Relaxed structures from a DFT study of one He atom in organosilicate glass (SiCOH) with two methyl groups to three Si (modelled as Si27C18O45H54)

They can include metastable forms, forms that only their symmetry keeps from distorting, and reference structures, such as a clean host or a free molecule. Many lattices were held, and may come from another functional. Learned potentials proposed many of the starting structures, and made any amorphous part.

A cell of the film with one added He (18 C, 54 H, 1 He, 45 O and 27 Si atoms), relaxed in r2SCAN+rVV10:
145
Lattice="12.2926 -0.1886 -0.4651 -0.1906 12.2777 -0.1508 -0.4662 -0.141 12.1896" pbc="T T T"
C 3.047 7.042 -0.186
O 5.122 8.946 -0.186
O 11.078 10.455 -0.224
Si 5.008 0.531 0.04
O 10.461 2.596 -0.014
Si 2.136 11.356 -0.014
H 9.031 5.229 0.057
H 3.738 6.302 0.233
H 2.048 6.813 0.197
O 0.782 2.443 0.263
Si 3.59 8.726 0.299
H 8.732 12.107 0.326
H 10.766 5.31 0.352
O 3.539 0.075 0.546
O 5.434 3.657 0.622
Si 11.791 2.081 0.775
O 7.942 2.731 0.764
C 9.79 5.589 0.759
Si 9.632 7.397 0.936
O 7.106 10.222 0.974
Si 11.836 11.227 0.97
O 11.612 0.502 1.12
O 5.851 1.157 1.284
O 1.143 11.247 1.253
Si 6.467 2.674 1.415
O 8.117 7.808 1.399
H 9.648 5.055 1.701
O 3.472 8.963 1.893
O 10.661 8.033 2.053
Si 7.635 9.192 2.106
C 12.044 3.023 2.334
O 11.437 10.571 2.391
H -0.095 4.279 2.611
O 8.934 9.833 2.844
H 7.372 0.075 2.931
H 1.891 6.424 2.855
H 0.748 7.779 2.888
H 11.178 2.921 2.997
O 6.563 3.112 2.954
Si 10.5 9.38 2.978
H 2.532 0.496 3.087
H 3.521 3.447 3.13
O 6.47 8.935 3.171
H 0.63 2.831 3.33
C 1.624 7.348 3.38
Si 3.065 8.491 3.392
H 4.157 5.045 3.572
H 9.025 4.528 3.794
C 4.028 4.014 3.92
C 7.607 0.158 3.995
O 4.329 7.677 4.023
C 2.303 0.363 4.148
H 8.249 1.036 4.136
H 7.991 11.554 4.134
H 1.236 0.136 4.244
Si 5.661 3.268 4.317
O 2.749 9.823 4.263
O 6.729 6.618 4.379
H 1.338 7.07 4.4
Si 5.884 8.005 4.37
O 4.729 11.559 4.411
H 9.721 6.004 4.485
H 2.507 1.304 4.67
C 9.125 5.114 4.714
C 10.967 9.095 4.73
H 3.374 4.035 4.798
Si 3.149 11.323 4.751
Si 6.101 0.302 5.027
O 5.477 1.809 4.996
H 10.383 8.288 5.185
O 6.523 4.184 5.346
Si 7.444 5.523 5.347
H -0.262 9.037 5.279
H 10.787 10.007 5.31
H 9.68 4.506 5.436
C 5.98 8.864 5.981
H 5.359 9.762 5.954
H 7 9.168 6.228
O 2.95 11.387 6.362
O 6.514 -0.039 6.562
H 8.383 2.234 6.634
H 4.548 5.339 6.721
H 5.624 8.222 6.791
O 7.494 6.116 6.851
H 11.937 0.351 7.264
H 3.483 4.115 7.437
He 4.093 1.785 7.628
C 8.822 2.216 7.638
H 9.41 1.297 7.733
H 9.507 3.066 7.723
C 4.108 4.985 7.658
H 3.294 8.617 7.701
H 11.792 10.959 7.698
Si 3.186 11.047 7.926
H 3.457 5.777 8.048
H 1.636 9.139 8.028
Si 6.211 11.83 7.961
C 2.686 9.312 8.289
O 7.322 10.696 8.29
O 4.75 11.249 8.307
H 10.007 5.879 8.387
Si 7.628 6.479 8.429
O 6.395 3.403 8.451
C -0.323 -0.081 8.63
O 7.64 8.094 8.562
H 11.044 -0.113 8.728
O 2.332 12.122 8.793
Si 7.477 2.285 8.897
Si 5.394 4.593 8.913
O 6.721 0.85 9.019
C 9.184 5.76 9.101
O 6.306 5.916 9.204
H 9.069 4.695 9.315
H 11.411 7.748 9.279
H 2.816 9.077 9.35
Si 7.711 9.513 9.314
Si 1.15 0.307 9.661
H 0.641 4.91 9.72
H 11.428 3.942 9.784
O 9.23 9.777 9.807
O 1.238 1.897 9.991
H 9.471 6.245 10.037
C 11.729 8.472 10.037
H 0.011 9.448 10.01
O 4.645 4.136 10.279
O 8.066 2.668 10.375
C 0.136 4.44 10.571
O 6.705 9.508 10.571
H 2.571 6.765 10.918
Si 10.255 9.147 10.9
O 0.828 11.782 10.924
H 9.196 -0.204 11.063
O 4.398 1.589 11.131
H 7.442 -0.11 11.222
Si 1.076 2.986 11.191
H 0.11 8.15 11.195
H 0.01 5.201 11.347
Si 4.135 3.178 11.452
O 5.099 11.381 11.465
C 8.384 0.175 11.691
O 2.561 3.428 11.698
O 9.48 7.953 11.688
Si 8.477 1.995 11.805
O 2.231 9.754 11.776
Si 5.776 9.943 11.798

A cell of the film with one added He (18 C, 54 H, 1 He, 45 O and 27 Si atoms), relaxed in r2SCAN+rVV10:
145
Lattice="12.2926 -0.1886 -0.4651 -0.1906 12.2777 -0.1508 -0.4662 -0.141 12.1896" pbc="T T T"
He 6.434 6.277 -0.167
C 3.067 7.047 -0.174
O 11.075 10.458 -0.24
O 5.14 8.956 -0.149
O 10.485 2.589 -0.026
Si 2.154 11.357 -0.027
Si 5.02 0.53 0.052
H 9.033 5.226 0.063
H 2.056 6.829 0.185
O 0.813 2.45 0.315
H 3.741 6.306 0.268
Si 3.6 8.734 0.307
H 8.758 12.095 0.316
H 10.768 5.309 0.363
O 3.555 0.066 0.562
O 5.471 3.656 0.618
Si 11.797 2.077 0.794
O 7.971 2.716 0.769
C 9.79 5.587 0.768
Si 9.637 7.395 0.947
O 7.139 10.235 0.977
Si 11.841 11.219 0.956
O 11.618 0.494 1.121
O 1.146 11.24 1.226
O 5.869 1.156 1.292
Si 6.495 2.668 1.416
O 8.129 7.815 1.418
H 9.645 5.052 1.708
O 3.452 8.987 1.895
O 10.671 8.024 2.064
Si 7.652 9.205 2.116
C 12.005 3.01 2.365
O 11.454 10.558 2.378
H -0.152 4.269 2.65
H 7.406 0.086 2.943
H 1.889 6.438 2.865
H 0.743 7.79 2.902
O 8.953 9.835 2.861
H 2.548 0.49 3.041
H 11.13 2.886 3.012
O 6.592 3.108 2.956
Si 10.518 9.377 2.983
H 3.552 3.411 3.064
O 6.474 8.958 3.169
H 0.59 2.832 3.373
C 1.622 7.362 3.392
Si 3.062 8.504 3.396
H 4.164 5.019 3.499
H 9 4.502 3.762
C 4.033 3.993 3.859
C 7.63 0.166 4.01
O 4.333 7.684 4.005
C 2.318 0.37 4.103
H 1.252 0.144 4.203
H 8.272 1.042 4.16
H 8.009 11.56 4.153
Si 5.665 3.268 4.301
O 2.759 9.834 4.278
H 9.718 5.976 4.436
O 6.737 6.632 4.355
H 1.34 7.082 4.412
Si 5.886 8.016 4.359
O 4.746 11.569 4.387
H 2.522 1.319 4.613
H 3.356 4.021 4.718
C 9.114 5.095 4.676
C 10.999 9.098 4.732
Si 3.163 11.344 4.73
Si 6.112 0.308 5.027
O 5.488 1.816 4.997
H 10.428 8.285 5.19
O 6.501 4.204 5.333
Si 7.444 5.53 5.319
H -0.227 9.053 5.273
H 10.812 10.008 5.313
H 9.667 4.487 5.399
H 5.349 9.761 5.948
C 5.97 8.864 5.975
H 6.988 9.165 6.232
O 2.969 11.448 6.339
O 6.509 -0.04 6.564
H 8.393 2.212 6.635
H 4.477 5.228 6.69
O 7.519 6.127 6.819
H 5.605 8.219 6.78
H 11.915 0.437 7.297
H 3.546 3.888 7.384
C 8.836 2.208 7.637
C 4.063 4.825 7.618
H 9.438 1.299 7.735
H 9.507 3.069 7.714
H 3.225 8.674 7.722
H 11.798 11.028 7.682
Si 3.175 11.11 7.907
H 3.321 5.536 7.998
H 1.57 9.249 7.961
Si 6.207 11.825 7.962
C 2.61 9.395 8.271
O 7.307 10.68 8.287
O 4.74 11.262 8.309
O 6.408 3.382 8.448
H 9.968 5.881 8.426
Si 7.593 6.469 8.405
C -0.32 -0.021 8.643
O 7.609 8.081 8.561
H 11.057 -0.079 8.765
O 2.535 -0.056 8.903
Si 7.492 2.27 8.899
Si 5.369 4.549 8.882
O 6.738 0.835 9.026
C 9.13 5.749 9.119
O 6.238 5.909 9.123
H 9.024 4.681 9.325
H 11.421 7.716 9.302
H 2.681 9.17 9.34
Si 7.7 9.499 9.311
Si 1.166 0.359 9.659
H 0.629 4.95 9.799
O 9.224 9.751 9.795
H 11.427 3.97 9.873
O 1.235 1.941 10.025
C 11.73 8.465 10.039
H -0.007 9.44 9.988
H 9.39 6.234 10.063
O 4.649 4.12 10.273
O 8.078 2.66 10.376
O 6.707 9.502 10.578
C 0.137 4.47 10.651
H 2.618 6.761 10.93
Si 10.252 9.138 10.895
O 0.872 11.794 10.9
H 9.208 -0.214 11.048
O 4.397 1.586 11.146
H 7.457 -0.115 11.221
Si 1.089 3.012 11.243
H 0.127 8.174 11.204
H 0.018 5.222 11.437
Si 4.149 3.178 11.463
O 5.115 11.384 11.473
C 8.403 0.166 11.683
O 2.581 3.442 11.739
O 9.483 7.951 11.699
Si 8.499 1.984 11.802
O 2.25 9.755 11.76
Si 5.793 9.949 11.812

A cell of the film with one added He (18 C, 54 H, 1 He, 45 O and 27 Si atoms), relaxed in r2SCAN+rVV10:
145
Lattice="12.2926 -0.1886 -0.4651 -0.1906 12.2777 -0.1508 -0.4662 -0.141 12.1896" pbc="T T T"
O 5.144 8.945 -0.168
O 11.08 10.445 -0.241
O 10.498 2.57 -0.038
Si 2.159 11.357 -0.03
Si 5.021 0.53 0.051
H 8.956 5.229 0.079
H 3.74 6.292 0.131
H 2.057 6.822 0.162
O 0.825 2.432 0.34
H 10.7 5.27 0.334
Si 3.603 8.722 0.287
H 8.768 12.076 0.295
O 3.555 0.071 0.563
O 5.505 3.656 0.608
Si 11.798 2.059 0.803
O 7.992 2.691 0.776
C 9.741 5.575 0.761
Si 9.622 7.387 0.935
O 7.117 10.245 0.987
Si 11.845 11.204 0.957
O 11.615 0.477 1.131
O 1.15 11.237 1.222
O 5.871 1.153 1.292
Si 6.512 2.659 1.416
O 8.114 7.825 1.392
He 5.698 6.359 1.618
H 9.605 5.05 1.709
O 3.463 8.942 1.881
O 10.655 8.002 2.061
Si 7.646 9.207 2.112
H 12.103 4.068 2.2
C 11.978 2.995 2.376
O 11.466 10.53 2.374
O 8.955 9.834 2.845
H 7.423 0.087 2.943
H 1.889 6.422 2.884
H 0.751 7.781 2.909
H 2.563 0.493 3.034
H 11.094 2.859 3.007
O 6.607 3.102 2.955
Si 10.514 9.359 2.976
H 3.566 3.408 3.056
O 6.483 8.955 3.181
H 0.558 2.826 3.398
C 1.628 7.353 3.402
Si 3.073 8.49 3.39
H 4.179 5.016 3.491
H 9.032 4.514 3.804
C 4.046 3.99 3.852
C 7.643 0.166 4.011
O 4.341 7.678 4.014
C 2.332 0.369 4.095
H 1.265 0.142 4.191
H 8.282 1.044 4.165
H 8.024 11.561 4.154
Si 5.676 3.264 4.298
O 2.773 9.833 4.252
O 6.75 6.636 4.376
H 1.346 7.085 4.426
Si 5.892 8.016 4.371
O 4.758 11.565 4.382
H 9.726 5.994 4.487
H 2.533 1.316 4.608
H 3.367 4.02 4.71
C 9.127 5.107 4.72
C 10.982 9.081 4.729
Si 3.174 11.34 4.718
Si 6.122 0.304 5.024
O 5.496 1.811 4.993
H 10.392 8.282 5.189
O 6.51 4.198 5.333
Si 7.445 5.528 5.341
H -0.249 9.014 5.277
H 10.811 9.998 5.303
H 9.678 4.504 5.449
C 5.966 8.868 5.987
H 5.339 9.761 5.957
H 6.982 9.177 6.246
O 2.974 11.435 6.327
O 6.517 -0.044 6.562
H 8.374 2.242 6.632
H 4.509 5.272 6.702
O 7.492 6.113 6.847
H 5.605 8.22 6.79
H 11.92 0.481 7.307
H 3.562 3.931 7.373
C 8.822 2.223 7.632
C 4.08 4.864 7.621
H 9.422 1.312 7.716
H 9.496 3.082 7.716
H 3.22 8.674 7.73
H 11.774 11.071 7.69
Si 3.175 11.111 7.899
H 3.337 5.575 7.998
H 1.566 9.254 7.963
Si 6.209 11.825 7.961
C 2.607 9.4 8.274
O 7.31 10.684 8.293
O 4.74 11.263 8.303
H 9.966 5.868 8.416
Si 7.593 6.469 8.428
O 6.397 3.39 8.466
O 7.608 8.083 8.568
C -0.323 0.021 8.652
H 11.06 -0.02 8.78
O 2.533 -0.049 8.886
Si 7.485 2.275 8.901
Si 5.367 4.564 8.9
O 6.733 0.839 9.022
C 9.138 5.75 9.124
O 6.248 5.912 9.17
H 9.026 4.685 9.344
H 11.43 7.717 9.29
H 2.675 9.182 9.344
Si 7.706 9.502 9.315
Si 1.176 0.371 9.661
H 0.638 4.95 9.841
O 9.233 9.747 9.791
H 11.44 3.952 9.9
O 1.265 1.946 10.049
C 11.738 8.462 10.031
H -0.003 9.442 9.983
H 9.417 6.242 10.059
O 4.622 4.128 10.275
O 8.079 2.655 10.377
O 6.721 9.509 10.588
C 0.144 4.461 10.687
H 2.54 6.825 10.861
Si 10.259 9.129 10.89
O 0.881 11.789 10.892
H 9.213 -0.225 11.024
O 4.4 1.588 11.146
H 7.462 -0.123 11.204
H 0.137 8.169 11.192
Si 1.104 3.005 11.275
Si 4.155 3.178 11.472
H 0.011 5.208 11.475
O 5.109 11.382 11.468
C 8.411 0.152 11.665
O 9.491 7.938 11.69
Si 8.51 1.97 11.796
O 2.592 3.435 11.784
O 2.26 9.758 11.761
Si 5.79 9.949 11.811
C 2.582 6.914 11.952

A cell of the film with one added He (18 C, 54 H, 1 He, 45 O and 27 Si atoms), relaxed in r2SCAN+rVV10:
145
Lattice="12.2926 -0.1886 -0.4651 -0.1906 12.2777 -0.1508 -0.4662 -0.141 12.1896" pbc="T T T"
C 3.075 7.043 -0.183
O 5.143 8.953 -0.161
O 11.075 10.457 -0.243
O 10.486 2.58 -0.02
Si 2.154 11.354 -0.031
Si 5.018 0.533 0.051
H 8.991 5.228 0.06
H 3.763 6.306 0.246
H 2.071 6.812 0.187
O 0.812 2.433 0.322
H 10.73 5.292 0.336
Si 3.605 8.73 0.302
H 8.756 12.09 0.313
O 3.552 0.068 0.556
O 5.476 3.662 0.617
Si 11.796 2.067 0.802
O 7.971 2.711 0.772
C 9.761 5.58 0.754
Si 9.622 7.389 0.938
O 7.128 10.239 0.981
Si 11.842 11.212 0.957
O 11.614 0.486 1.137
O 1.146 11.24 1.222
O 5.863 1.16 1.293
Si 6.494 2.67 1.417
O 8.113 7.814 1.403
H 9.623 5.047 1.696
O 3.462 8.978 1.891
O 10.656 8.006 2.062
Si 7.646 9.203 2.112
C 12.003 3.009 2.368
O 11.461 10.534 2.373
H -0.133 4.264 2.645
H 7.401 0.081 2.936
H 1.891 6.432 2.866
H 0.749 7.788 2.893
O 8.952 9.83 2.851
H 2.559 0.491 3.04
H 11.117 2.907 3.004
O 6.59 3.109 2.956
Si 10.514 9.362 2.978
H 3.548 3.416 3.073
O 6.477 8.957 3.176
H 0.574 2.821 3.391
C 1.625 7.359 3.387
Si 3.068 8.498 3.392
H 4.165 5.023 3.506
H 9.015 4.511 3.787
C 4.033 3.996 3.866
C 7.631 0.172 4.001
O 4.337 7.676 4.004
C 2.322 0.363 4.099
H 8.262 1.057 4.139
H 8.021 11.575 4.148
H 1.257 0.13 4.189
Si 5.665 3.268 4.303
O 2.767 9.828 4.273
O 6.743 6.632 4.365
H 1.338 7.085 4.408
Si 5.887 8.013 4.363
O 4.751 11.565 4.386
H 9.721 5.985 4.471
He 10.971 0.515 4.58
H 2.516 1.31 4.617
H 3.36 4.025 4.728
C 9.119 5.101 4.704
C 10.99 9.084 4.729
Si 3.169 11.339 4.726
Si 6.115 0.308 5.023
O 5.486 1.813 4.994
H 10.415 8.274 5.187
O 6.503 4.2 5.336
Si 7.441 5.528 5.333
H -0.237 9.035 5.273
H 10.805 9.996 5.307
H 9.669 4.493 5.429
H 5.339 9.759 5.949
C 5.963 8.864 5.979
H 6.979 9.17 6.239
O 2.972 11.442 6.335
O 6.516 -0.039 6.56
H 8.391 2.229 6.636
H 4.498 5.256 6.699
O 7.498 6.122 6.836
H 5.599 8.218 6.784
H 11.918 0.442 7.293
H 3.559 3.916 7.383
C 8.834 2.221 7.637
C 4.077 4.851 7.623
H 9.436 1.312 7.732
H 9.506 3.081 7.717
H 3.228 8.676 7.728
Si 3.178 11.113 7.905
H 3.334 5.562 8.002
H 1.574 9.251 7.971
Si 6.212 11.83 7.958
H -0.492 11.221 8.139
C 2.616 9.399 8.277
O 7.312 10.687 8.287
O 4.744 11.267 8.305
H 9.968 5.882 8.415
Si 7.593 6.474 8.418
O 6.407 3.393 8.461
C -0.318 -0.018 8.638
O 7.609 8.087 8.562
H 11.059 -0.077 8.76
O 2.537 -0.05 8.896
Si 7.493 2.278 8.902
Si 5.371 4.562 8.896
O 6.739 0.842 9.021
C 9.137 5.755 9.118
O 6.247 5.916 9.156
H 9.028 4.69 9.331
H 11.422 7.713 9.303
H 2.69 9.177 9.346
Si 7.705 9.505 9.311
Si 1.169 0.359 9.655
H 0.626 4.948 9.819
O 9.23 9.753 9.791
H 11.425 3.962 9.887
O 1.237 1.938 10.031
C 11.732 8.461 10.041
H -0.003 9.435 9.99
H 9.408 6.244 10.057
O 4.636 4.128 10.277
O 8.082 2.659 10.379
O 6.715 9.512 10.58
C 0.133 4.462 10.668
H 2.615 6.764 10.921
Si 10.253 9.137 10.893
O 0.875 11.785 10.891
H 9.208 -0.216 11.046
O 4.399 1.592 11.146
H 7.456 -0.117 11.218
H 0.127 8.168 11.206
Si 1.088 3.003 11.253
Si 4.147 3.181 11.467
H 0.012 5.211 11.457
O 5.113 11.387 11.472
C 8.402 0.162 11.681
O 9.479 7.951 11.696
Si 8.5 1.981 11.804
O 2.579 3.436 11.752
O 2.252 9.752 11.762
Si 5.792 9.952 11.81

A cell of the film with one added He (18 C, 54 H, 1 He, 45 O and 27 Si atoms), relaxed in r2SCAN+rVV10:
145
Lattice="12.2926 -0.1886 -0.4651 -0.1906 12.2777 -0.1508 -0.4662 -0.141 12.1896" pbc="T T T"
Si 6.266 10.094 -0.369
C 3.095 7.037 -0.193
O 11.07 10.439 -0.244
O 5.152 8.953 -0.142
O 10.495 2.56 -0.031
H 8.959 5.221 0.041
Si 2.16 11.344 -0.032
Si 5.019 0.528 0.057
H 3.786 6.303 0.235
H 2.091 6.796 0.169
H 10.698 5.265 0.325
Si 3.611 8.725 0.303
H 8.757 12.07 0.287
O 0.823 2.432 0.357
O 3.557 0.056 0.566
O 5.498 3.66 0.614
C 9.731 5.564 0.738
Si 11.792 2.049 0.813
O 7.984 2.689 0.77
Si 9.611 7.374 0.922
O 7.138 10.246 0.99
Si 11.843 11.19 0.955
O 11.616 0.465 1.134
O 1.147 11.22 1.216
O 5.865 1.157 1.298
Si 6.508 2.663 1.417
O 8.105 7.811 1.39
H 9.582 5.032 1.68
O 3.453 8.971 1.891
O 10.651 7.982 2.045
Si 7.648 9.196 2.112
H 12.072 4.052 2.223
C 11.956 2.977 2.392
O 11.466 10.509 2.37
H 7.415 0.121 2.935
H 1.896 6.434 2.858
H 0.744 7.779 2.911
O 8.959 9.806 2.857
H 2.561 0.484 3.019
H 11.069 2.829 3.018
O 6.61 3.104 2.955
Si 10.52 9.332 2.971
H 3.565 3.411 3.057
O 6.476 8.949 3.173
H 0.537 2.813 3.416
C 1.628 7.352 3.393
Si 3.065 8.497 3.394
H 4.182 5.017 3.493
H 9.028 4.526 3.794
C 4.048 3.991 3.852
C 7.638 0.156 4.004
O 4.335 7.678 4.009
C 2.33 0.369 4.081
H 7.991 11.524 4.113
H 1.263 0.144 4.181
H 8.304 1.007 4.189
Si 5.677 3.262 4.298
O 2.763 9.832 4.269
O 6.738 6.628 4.366
H 1.354 7.063 4.413
Si 5.887 8.012 4.364
O 4.754 11.561 4.379
H 9.724 5.997 4.493
H 2.535 1.319 4.586
H 3.371 4.02 4.712
C 9.122 5.11 4.716
C 11.005 9.036 4.715
Si 3.17 11.344 4.716
Si 6.121 0.3 5.02
O 5.496 1.807 4.988
H 10.341 8.32 5.209
H -0.261 8.852 5.243
O 6.509 4.194 5.335
Si 7.439 5.527 5.336
H 10.957 9.978 5.27
H 9.669 4.498 5.441
C 5.969 8.864 5.978
H 5.348 9.762 5.95
H 6.987 9.166 6.234
He 9.171 11.163 6.319
O 2.971 11.457 6.324
O 6.513 -0.047 6.56
H 8.38 2.258 6.628
H 4.498 5.263 6.704
O 7.484 6.119 6.841
H 5.606 8.22 6.784
H 11.908 0.465 7.31
H 3.555 3.923 7.38
C 8.826 2.23 7.629
C 4.074 4.856 7.625
H 9.423 1.316 7.707
H 9.503 3.085 7.721
H 3.219 8.692 7.744
H 11.761 11.061 7.713
H 1.559 9.271 7.938
Si 3.165 11.131 7.896
H 3.331 5.567 8.004
Si 6.201 11.829 7.96
C 2.592 9.421 8.27
O 7.292 10.681 8.3
O 4.728 11.279 8.305
H 9.963 5.889 8.408
Si 7.586 6.469 8.422
O 6.401 3.393 8.464
O 7.602 8.082 8.566
C -0.334 0.016 8.663
H 11.05 -0.017 8.79
O 2.523 -0.027 8.881
Si 7.49 2.278 8.898
Si 5.365 4.561 8.9
O 6.734 0.844 9.017
C 9.135 5.751 9.112
O 6.244 5.911 9.167
H 9.032 4.682 9.312
H 11.43 7.705 9.297
H 2.641 9.21 9.342
Si 7.698 9.5 9.316
Si 1.167 0.374 9.665
O 9.228 9.747 9.785
H 11.427 3.965 9.926
H 0.627 4.958 9.863
C 11.732 8.454 10.036
H -0.003 9.43 9.989
O 1.242 1.949 10.06
H 9.406 6.229 10.056
O 4.625 4.121 10.277
O 8.085 2.656 10.374
O 6.718 9.502 10.592
C 0.135 4.467 10.709
H 2.643 6.767 10.91
Si 10.249 9.125 10.886
O 0.887 11.782 10.89
H 9.217 -0.224 11.025
H 7.464 -0.125 11.188
O 4.395 1.588 11.154
H 0.126 8.164 11.205
Si 1.094 3.007 11.287
Si 4.15 3.179 11.476
H 0.01 5.21 11.502
O 5.119 11.386 11.476
C 8.408 0.15 11.659
O 9.473 7.936 11.681
Si 8.507 1.967 11.794
O 2.587 3.438 11.784
O 2.261 9.744 11.755

A cell of the film with one added He (18 C, 54 H, 1 He, 45 O and 27 Si atoms), relaxed in r2SCAN+rVV10:
145
Lattice="12.2926 -0.1886 -0.4651 -0.1906 12.2777 -0.1508 -0.4662 -0.141 12.1896" pbc="T T T"
C 3.089 7.036 -0.172
O 11.076 10.433 -0.243
O 5.148 8.955 -0.144
Si 5.016 0.53 0.049
O 10.494 2.555 -0.028
H 8.955 5.228 0.022
Si 2.153 11.342 -0.038
H 2.088 6.799 0.202
H 10.688 5.251 0.342
H 3.784 6.305 0.257
Si 3.608 8.728 0.307
H 8.768 12.067 0.283
O 0.822 2.422 0.364
O 3.549 0.061 0.547
O 5.499 3.662 0.613
C 9.716 5.559 0.737
Si 11.789 2.042 0.819
O 7.981 2.681 0.766
Si 9.606 7.37 0.926
O 7.134 10.246 0.989
Si 11.843 11.185 0.957
O 11.609 0.457 1.141
O 1.148 11.223 1.216
O 5.854 1.157 1.296
Si 6.505 2.659 1.414
O 8.102 7.814 1.39
H 9.54 5.024 1.672
O 3.453 8.987 1.895
O 10.645 7.972 2.053
Si 7.648 9.199 2.113
H 12.06 4.047 2.226
C 11.95 2.971 2.397
O 11.471 10.497 2.37
H 7.399 0.126 2.923
H 1.902 6.434 2.854
H 0.748 7.779 2.898
O 8.961 9.809 2.854
H 2.556 0.467 3.018
H 11.064 2.821 3.024
O 6.61 3.098 2.953
Si 10.52 9.326 2.973
H 3.568 3.409 3.055
O 6.48 8.955 3.179
H 0.532 2.813 3.422
C 1.63 7.354 3.386
Si 3.067 8.5 3.394
H 4.185 5.015 3.491
H 9.038 4.534 3.799
C 4.05 3.989 3.851
C 7.632 0.16 3.99
O 4.337 7.677 4.001
C 2.33 0.362 4.082
H 7.99 11.53 4.094
H 1.262 0.142 4.188
H 8.296 1.014 4.171
Si 5.679 3.26 4.297
O 2.767 9.827 4.281
O 6.74 6.629 4.369
H 1.351 7.064 4.405
Si 5.887 8.012 4.364
O 4.753 11.56 4.389
H 9.724 6.009 4.5
H 2.539 1.317 4.576
H 3.373 4.02 4.71
C 9.127 5.118 4.721
C 11.012 9.032 4.717
Si 3.169 11.342 4.724
Si 6.123 0.3 5.019
O 5.498 1.808 4.992
H 10.329 8.347 5.229
H -0.268 8.808 5.231
O 6.513 4.193 5.332
Si 7.441 5.528 5.338
H 11.014 9.98 5.263
H 9.676 4.51 5.447
C 5.96 8.86 5.982
H 5.337 9.756 5.952
H 6.975 9.164 6.245
He 9.221 11.26 6.3
O 2.965 11.459 6.332
O 6.529 -0.05 6.555
H 8.368 2.248 6.625
H 4.505 5.276 6.706
O 7.48 6.114 6.845
H 5.592 8.211 6.782
H 11.927 0.475 7.298
H 3.561 3.929 7.368
C 8.822 2.259 7.621
C 4.074 4.863 7.622
H 9.454 1.371 7.716
H 9.466 3.142 7.689
H 3.228 8.693 7.726
H 11.771 11.067 7.689
Si 3.172 11.129 7.902
H 3.326 5.569 7.999
H 1.573 9.263 7.975
Si 6.213 11.83 7.955
C 2.615 9.415 8.277
O 7.299 10.678 8.297
O 4.738 11.287 8.3
H 9.956 5.865 8.402
Si 7.584 6.467 8.426
O 6.388 3.39 8.476
C -0.325 0.019 8.646
O 7.601 8.08 8.566
H 11.054 -0.016 8.765
O 2.531 -0.036 8.897
Si 7.491 2.285 8.897
Si 5.357 4.565 8.905
O 6.752 0.843 9.011
C 9.133 5.75 9.116
O 6.242 5.911 9.173
H 9.024 4.687 9.342
H 11.417 7.709 9.281
H 2.696 9.195 9.345
Si 7.699 9.497 9.316
Si 1.167 0.369 9.665
O 9.227 9.741 9.79
H 11.421 3.956 9.946
H 0.617 4.942 9.863
H 9.418 6.248 10.046
C 11.728 8.447 10.027
H -0.006 9.427 9.985
O 1.243 1.941 10.067
O 4.608 4.133 10.279
O 8.091 2.656 10.373
O 6.715 9.502 10.59
C 0.132 4.457 10.717
H 2.626 6.755 10.932
Si 10.252 9.118 10.887
O 0.87 11.772 10.886
H 9.212 -0.228 11.012
O 4.399 1.593 11.148
H 7.461 -0.132 11.194
H 0.125 8.145 11.185
Si 1.092 2.999 11.296
Si 4.147 3.181 11.478
H 0.017 5.206 11.507
O 5.117 11.386 11.472
C 8.409 0.145 11.654
O 9.478 7.93 11.686
Si 8.507 1.962 11.792
O 2.584 3.43 11.794
O 2.255 9.741 11.754
Si 5.796 9.953 11.818
